Relaxed crystal structures

Nb2N3 (Pnma), relaxed in r2SCAN:
{"group": "Pnma", "cell": {"a": 8.23, "b": 2.989, "c": 8.126}, "sites": [["Nb", "4c", 0.0215, 0.25, 0.1867], ["Nb", "4c", 0.1938, 0.25, 0.5045], ["N", "4c", 0.1213, 0.25, 0.9526], ["N", "4c", 0.2788, 0.25, 0.2013], ["N", "4c", 0.4537, 0.25, 0.8735]]}

Zr3N2 (Pnma), relaxed in r2SCAN:
{"group": "Pnma", "cell": {"a": 8.887, "b": 3.275, "c": 10.051}, "sites": [["Zr", "4c", 0.1265, 0.25, 0.265], ["Zr", "4c", 0.1249, 0.25, 0.5853], ["Zr", "4c", 0.1151, 0.25, 0.9045], ["N", "4c", 0.3748, 0.25, 0.2435], ["N", "4c", 0.3696, 0.25, 0.9238]]}

Y3N2 (Pnma), relaxed in r2SCAN:
{"group": "Pnma", "cell": {"a": 9.875, "b": 3.495, "c": 10.601}, "sites": [["Y", "4c", 0.1218, 0.25, 0.2612], ["Y", "4c", 0.1193, 0.25, 0.5826], ["Y", "4c", 0.1327, 0.25, 0.9007], ["N", "4c", 0.372, 0.25, 0.2508], ["N", "4c", 0.3754, 0.25, 0.9143]]}

Ti3N2 (Pnma), relaxed in r2SCAN:
{"group": "Pnma", "cell": {"a": 8.111, "b": 3.012, "c": 9.227}, "sites": [["Ti", "4c", 0.1293, 0.25, 0.2688], ["Ti", "4c", 0.1248, 0.25, 0.5865], ["Ti", "4c", 0.1104, 0.25, 0.9039], ["N", "4c", 0.3779, 0.25, 0.2474], ["N", "4c", 0.3654, 0.25, 0.9229]]}

Li3N2 (Immm), relaxed in r2SCAN:
{"group": "Immm", "cell": {"a": 2.974, "b": 4.267, "c": 6.395}, "sites": [["Li", "2a", 0, 0, 0], ["Li", "4j", 0.5, 0, 0.3094], ["N", "4h", 0, 0.1634, 0.5]]}

SrN4 (Pnma), relaxed in r2SCAN:
{"group": "Pnma", "cell": {"a": 6.968, "b": 3.963, "c": 10.403}, "sites": [["Sr", "4c", 0.1816, 0.25, 0.129], ["N", "4c", 0.0815, 0.25, 0.3871], ["N", "4c", 0.178, 0.25, 0.4765], ["N", "4c", 0.1871, 0.25, 0.7815], ["N", "4c", 1.0923, 0.25, 0.8758]]}

CaN4 (Pnma), relaxed in r2SCAN:
{"group": "Pnma", "cell": {"a": 7.007, "b": 3.611, "c": 10.009}, "sites": [["Ca", "4c", 0.1814, 0.25, 0.1285], ["N", "4c", 0.0845, 0.25, 0.3827], ["N", "4c", 0.1743, 0.25, 0.4777], ["N", "4c", 0.1729, 0.25, 0.7737], ["N", "4c", 0.0788, 0.25, 0.8723]]}

CaN4 (Pnma), relaxed in PBEsol:
{"group": "Pnma", "cell": {"a": 6.677, "b": 3.742, "c": 9.721}, "sites": [["Ca", "4c", 0.185, 0.25, 0.1294], ["N", "4c", 0.0751, 0.25, 0.3836], ["N", "4c", 0.1708, 0.25, 0.4829], ["N", "4c", 0.1782, 0.25, 0.779], ["N", "4c", 0.0932, 0.25, 0.8849]]}

BaN4 (Pnma), relaxed in r2SCAN:
{"group": "Pnma", "cell": {"a": 6.515, "b": 4.504, "c": 11.175}, "sites": [["Ba", "4c", 0.1151, 0.25, 0.146], ["N", "4c", 0.0843, 0.25, 0.4021], ["N", "4c", 0.1711, 0.25, 0.4902], ["N", "4c", 0.1852, 0.25, 0.8122], ["N", "4c", 0.13, 0.25, 0.9124]]}

RaN4 (Pnma), relaxed in r2SCAN:
{"group": "Pnma", "cell": {"a": 6.69, "b": 4.526, "c": 11.502}, "sites": [["Ra", "4c", 0.1303, 0.25, 0.1464], ["N", "4c", 0.0819, 0.25, 0.4045], ["N", "4c", 0.1727, 0.25, 0.4881], ["N", "4c", 0.1892, 0.25, 0.8138], ["N", "4c", 0.1306, 0.25, 0.9103]]}

BaN4 (Pmmn), relaxed in r2SCAN:
{"group": "Pmmn", "origin": 2, "cell": {"a": 4.401, "b": 9.495, "c": 4.452}, "sites": [["Ba", "2a", 0.25, 0.25, 0.223], ["N", "4e", 0.25, 0.0615, 0.7155], ["N", "4e", 0.25, 0.5604, 0.7197]]}

SrN4 (I4/mmm), relaxed in r2SCAN:
{"group": "I4/mmm", "cell": {"a": 4.137, "c": 9.101}, "sites": [["Sr", "2a", 0, 0, 0], ["N", "8g", 0, 0.5, 0.1865]]}

BaN4 (Pnma), relaxed in r2SCAN:
{"group": "Pnma", "cell": {"a": 18.912, "b": 4.423, "c": 4.46}, "sites": [["Ba", "4c", 0.1238, 0.25, 0.2167], ["N", "4c", 0.031, 0.25, 0.7117], ["N", "4c", 0.9698, 0.25, 0.7182], ["N", "4c", 0.2193, 0.25, 0.7157], ["N", "4c", 0.2804, 0.25, 0.7174]]}

BaN4 (I4/mmm), relaxed in PBEsol:
{"group": "I4/mmm", "cell": {"a": 4.279, "c": 9.596}, "sites": [["Ba", "2a", 0, 0, 0], ["N", "8g", 0, 0.5, 0.1896]]}
